Relaxed crystal structures

Ti3SnB (Pm-3m), relaxed in r2SCAN:
{"group": "Pm-3m", "cell": {"a": 4.304}, "sites": [["Ti", "3c", 0, 0.5, 0.5], ["Sn", "1a", 0, 0, 0], ["B", "1b", 0.5, 0.5, 0.5]]}

Ti3InB (Pm-3m), no spin, relaxed in r2SCAN:
{"group": "Pm-3m", "cell": {"a": 4.318}, "sites": [["Ti", "3c", 0, 0.5, 0.5], ["In", "1a", 0, 0, 0], ["B", "1b", 0.5, 0.5, 0.5]]}
